Relaxed crystal structures

VZn3Ga3 (R-3m), relaxed in r2SCAN:
{"group": "R-3m", "cell": {"a": 5.28, "c": 13.521}, "sites": [["V", "3a", 0, 0, 0], ["Zn", "9d", 0.5, 0, 0.5], ["Ga", "9e", 0.5, 0, 0]]}

VGaB (Cmcm), relaxed in r2SCAN:
{"group": "Cmcm", "cell": {"a": 3.14, "b": 13.689, "c": 3.057}, "sites": [["V", "4c", 0, 0.4176, 0.25], ["Ga", "4c", 0, 0.1966, 0.25], ["B", "4c", 0, 0.0314, 0.25]]}
